Relaxed structures: P63/mmc BN(0001) on P63/mmc SrAgP(0001)

6 cells of BN(0001) on 2 of SrAgP(0001), with [1-100] along [2-1-10]; the film is strained by +1.4% and +1.4% in the plane and +0.6% along its normal. The learned potential PET-MAD placed the film on the substrate, for up to three pairs of terminations. DFT then relaxed up to 6 Å on each side of the interface, with the rest of the substrate held and the rest of the film rigid, and the same atoms of each slab alone.

The interface (12 Ag, 36 B, 36 N, 12 P and 12 Sr atoms), relaxed in r2SCAN+rVV10:
108
Lattice="-2.197 3.8053 0 -6.591 -3.8053 0 0 0 57.6" pbc="T T F"
Sr -6.504 -3.753 7.193
Ag -4.511 2.468 8.646
P -2.196 1.269 8.72
Ag -6.507 -1.219 8.934
P -4.428 -2.555 9.082
Sr -4.352 0.024 10.883
Sr -2.23 3.785 10.944
Ag -4.394 -2.537 12.972
P -6.591 -1.268 12.972
P -2.197 -1.268 12.972
Ag -2.197 1.268 12.972
Sr -4.394 0 15.035
Sr 0 0 15.035
P -4.394 -2.537 17.097
Ag -6.591 -1.268 17.097
Ag -2.197 -1.268 17.097
P -2.197 1.268 17.097
Sr -4.394 0 19.16
Sr 0 0 19.16
Ag -4.394 -2.537 21.223
P -6.591 -1.268 21.223
P -2.197 -1.268 21.223
Ag -2.197 1.268 21.223
Sr -4.394 0 23.286
Sr 0 0 23.286
P -4.394 -2.537 25.349
Ag -6.591 -1.268 25.349
Ag -2.197 -1.268 25.349
P -2.197 1.268 25.349
Sr -4.363 0.019 27.357
Sr -0.046 -0.024 27.446
P -6.557 -1.245 29.303
Ag -4.48 -2.582 29.362
P -2.186 -1.253 29.601
Ag -2.079 1.346 29.672
Sr -4.471 -0.037 31.062
B -5.915 -2.661 33.743
B -1.508 -0.117 33.746
N -5.173 -1.384 33.757
B -3.708 -1.391 33.795
N -7.375 -0.118 33.776
B -5.921 -0.122 33.804
N -2.983 -0.119 33.772
N -5.173 1.143 33.793
N -0.782 1.149 33.753
B -3.701 1.16 33.811
N -2.977 2.42 33.789
B -1.513 2.415 33.75
N -5.923 -2.649 37.011
B -5.192 -1.381 37.012
N -3.726 -1.38 37.01
B -7.388 -0.112 37.01
N -5.923 -0.112 37.011
B -2.993 -0.111 37.013
N -1.529 -0.111 37.012
B -5.191 1.157 37.012
N -3.726 1.157 37.011
B -0.797 1.157 37.01
B -2.994 2.426 37.01
N -1.53 2.425 37.012
B -5.933 -2.65 40.28
N -5.2 -1.382 40.28
B -3.736 -1.382 40.28
N -7.397 -0.113 40.28
B -5.933 -0.113 40.28
N -3.003 -0.113 40.28
B -1.539 -0.113 40.28
N -5.2 1.155 40.28
B -3.736 1.155 40.28
N -0.806 1.155 40.28
N -3.003 2.424 40.28
B -1.539 2.424 40.28
N -5.933 -2.65 43.534
B -5.2 -1.382 43.534
N -3.736 -1.382 43.534
B -7.397 -0.113 43.534
N -5.933 -0.113 43.534
B -3.003 -0.113 43.534
N -1.539 -0.113 43.534
B -5.2 1.155 43.534
N -3.736 1.155 43.534
B -0.806 1.155 43.534
B -3.003 2.424 43.534
N -1.539 2.424 43.534
B -5.928 -2.661 46.921
N -5.196 -1.393 46.92
B -3.732 -1.392 46.921
N -7.393 -0.124 46.92
B -5.928 -0.124 46.921
N -2.999 -0.124 46.92
B -1.535 -0.124 46.921
N -5.196 1.144 46.92
B -3.732 1.145 46.921
N -0.802 1.144 46.92
N -2.999 2.412 46.92
B -1.535 2.413 46.921
N -5.922 -2.655 50.28
B -5.189 -1.386 50.279
N -3.725 -1.386 50.28
B -7.386 -0.118 50.279
N -5.922 -0.118 50.28
B -2.992 -0.118 50.279
N -1.528 -0.118 50.28
B -5.189 1.151 50.279
N -3.725 1.15 50.28
B -0.795 1.151 50.279
B -2.992 2.419 50.279
N -1.528 2.419 50.28

The strained slab of P63/mmc BN(0001) alone (36 B and 36 N atoms), relaxed in r2SCAN+rVV10:
72
Lattice="-2.197 3.8053 0 -6.591 -3.8053 0 0 0 30.24" pbc="T T F"
B -5.925 -2.661 6.747
N -5.193 -1.392 6.747
B -3.727 -1.393 6.748
N -7.39 -0.124 6.747
B -5.924 -0.124 6.747
N -2.995 -0.124 6.747
B -1.53 -0.124 6.747
N -5.193 1.144 6.747
B -3.727 1.144 6.748
N -0.799 1.144 6.747
N -2.996 2.413 6.747
B -1.53 2.413 6.748
N -5.936 -2.655 10.103
B -5.204 -1.387 10.103
N -3.739 -1.387 10.103
B -7.401 -0.118 10.102
N -5.936 -0.118 10.103
B -3.007 -0.118 10.103
N -1.542 -0.118 10.103
B -5.204 1.15 10.103
N -3.739 1.15 10.103
B -0.81 1.15 10.103
B -3.007 2.419 10.102
N -1.542 2.418 10.103
B -5.939 -2.652 13.493
N -5.206 -1.383 13.493
B -3.742 -1.383 13.493
N -7.403 -0.115 13.493
B -5.939 -0.115 13.493
N -3.009 -0.115 13.493
B -1.545 -0.115 13.493
N -5.206 1.154 13.493
B -3.742 1.154 13.493
N -0.812 1.154 13.493
N -3.009 2.422 13.493
B -1.545 2.422 13.493
N -5.939 -2.652 16.748
B -5.206 -1.383 16.748
N -3.742 -1.383 16.748
B -7.403 -0.115 16.748
N -5.939 -0.115 16.748
B -3.009 -0.115 16.748
N -1.545 -0.115 16.748
B -5.206 1.154 16.748
N -3.742 1.154 16.748
B -0.812 1.154 16.748
B -3.009 2.422 16.748
N -1.545 2.422 16.748
B -5.934 -2.662 20.134
N -5.202 -1.394 20.134
B -3.738 -1.394 20.134
N -7.399 -0.126 20.134
B -5.934 -0.125 20.134
N -3.005 -0.126 20.134
B -1.541 -0.125 20.134
N -5.202 1.142 20.134
B -3.737 1.143 20.134
N -0.808 1.142 20.134
N -3.005 2.411 20.134
B -1.541 2.411 20.134
N -5.928 -2.656 23.493
B -5.195 -1.388 23.492
N -3.731 -1.388 23.493
B -7.392 -0.119 23.492
N -5.928 -0.12 23.493
B -2.998 -0.119 23.492
N -1.534 -0.12 23.493
B -5.195 1.149 23.492
N -3.731 1.149 23.493
B -0.801 1.149 23.492
B -2.998 2.417 23.492
N -1.534 2.417 23.493

The interface (12 Ag, 36 B, 36 N, 12 P and 12 Sr atoms), relaxed in r2SCAN+rVV10:
108
Lattice="-2.197 3.8053 0 -6.591 -3.8053 0 0 0 60.48" pbc="T T F"
Ag -4.009 2.758 7.758
P -2.261 1.231 8.376
Sr -2.298 3.746 10.066
Sr -4.298 0.056 10.16
Ag -4.408 -2.545 12.087
P -6.574 -1.258 12.125
P -2.208 -1.274 12.224
Ag -2.17 1.282 12.17
Sr -4.394 0 14.211
Sr 0 0 14.211
P -4.394 -2.537 16.274
Ag -6.591 -1.268 16.274
Ag -2.197 -1.268 16.274
P -2.197 1.268 16.274
Sr -4.394 0 18.337
Sr 0 0 18.337
Ag -4.394 -2.537 20.399
P -6.591 -1.268 20.399
P -2.197 -1.268 20.399
Ag -2.197 1.268 20.399
Sr -4.394 0 22.462
Sr 0 0 22.462
P -4.394 -2.537 24.525
Ag -6.591 -1.268 24.525
Ag -2.197 -1.268 24.525
P -2.197 1.268 24.525
Sr -4.394 0 26.588
Sr 0 0 26.588
P -6.606 -1.275 28.576
Ag -4.378 -2.526 28.692
P -2.174 -1.254 28.723
Ag -2.218 1.258 28.719
Sr -6.493 -3.745 30.681
Sr -4.513 -0.064 30.752
P -4.486 -2.583 32.412
Ag -6.203 -1.037 33.107
N -6.479 -3.7 35.987
B -7.212 -2.435 35.978
N -4.28 -2.432 36.041
N -6.478 -1.163 35.97
B -5.006 -1.165 36.002
N -2.084 -1.164 35.984
B -7.211 0.111 35.993
N -4.28 0.105 36
B -2.818 0.103 35.986
B -5.015 1.373 36.002
N -2.084 1.373 35.97
B -2.818 2.642 35.981
B -6.493 -3.7 39.295
N -7.225 -2.432 39.294
B -4.296 -2.431 39.297
B -6.493 -1.163 39.297
N -5.028 -1.163 39.297
B -2.099 -1.163 39.296
N -7.225 0.105 39.297
B -4.296 0.105 39.297
N -2.831 0.105 39.295
N -5.028 1.374 39.298
B -2.099 1.374 39.295
N -2.831 2.642 39.295
N -6.493 -3.709 42.57
B -7.225 -2.441 42.57
N -4.296 -2.441 42.57
N -6.493 -1.173 42.57
B -5.028 -1.173 42.57
N -2.099 -1.173 42.57
B -7.225 0.096 42.57
N -4.296 0.096 42.57
B -2.831 0.096 42.57
B -5.028 1.364 42.57
N -2.099 1.364 42.57
B -2.831 2.633 42.57
B -6.493 -3.709 45.824
N -7.225 -2.441 45.824
B -4.296 -2.441 45.824
B -6.493 -1.173 45.824
N -5.028 -1.173 45.824
B -2.099 -1.173 45.824
N -7.225 0.096 45.824
B -4.296 0.096 45.824
N -2.831 0.096 45.824
N -5.028 1.364 45.824
B -2.099 1.364 45.824
N -2.831 2.633 45.824
N -6.489 -3.721 49.211
B -7.221 -2.452 49.211
N -4.292 -2.452 49.211
N -6.489 -1.184 49.211
B -5.024 -1.183 49.211
N -2.095 -1.184 49.211
B -7.221 0.085 49.211
N -4.292 0.085 49.211
B -2.827 0.085 49.211
B -5.024 1.354 49.211
N -2.095 1.353 49.211
B -2.827 2.622 49.211
B -6.482 -3.714 52.569
N -7.215 -2.446 52.57
B -4.285 -2.446 52.569
B -6.482 -1.177 52.569
N -5.018 -1.177 52.57
B -2.088 -1.177 52.569
N -7.215 0.091 52.57
B -4.285 0.091 52.569
N -2.821 0.091 52.57
N -5.018 1.359 52.57
B -2.088 1.359 52.569
N -2.821 2.628 52.57
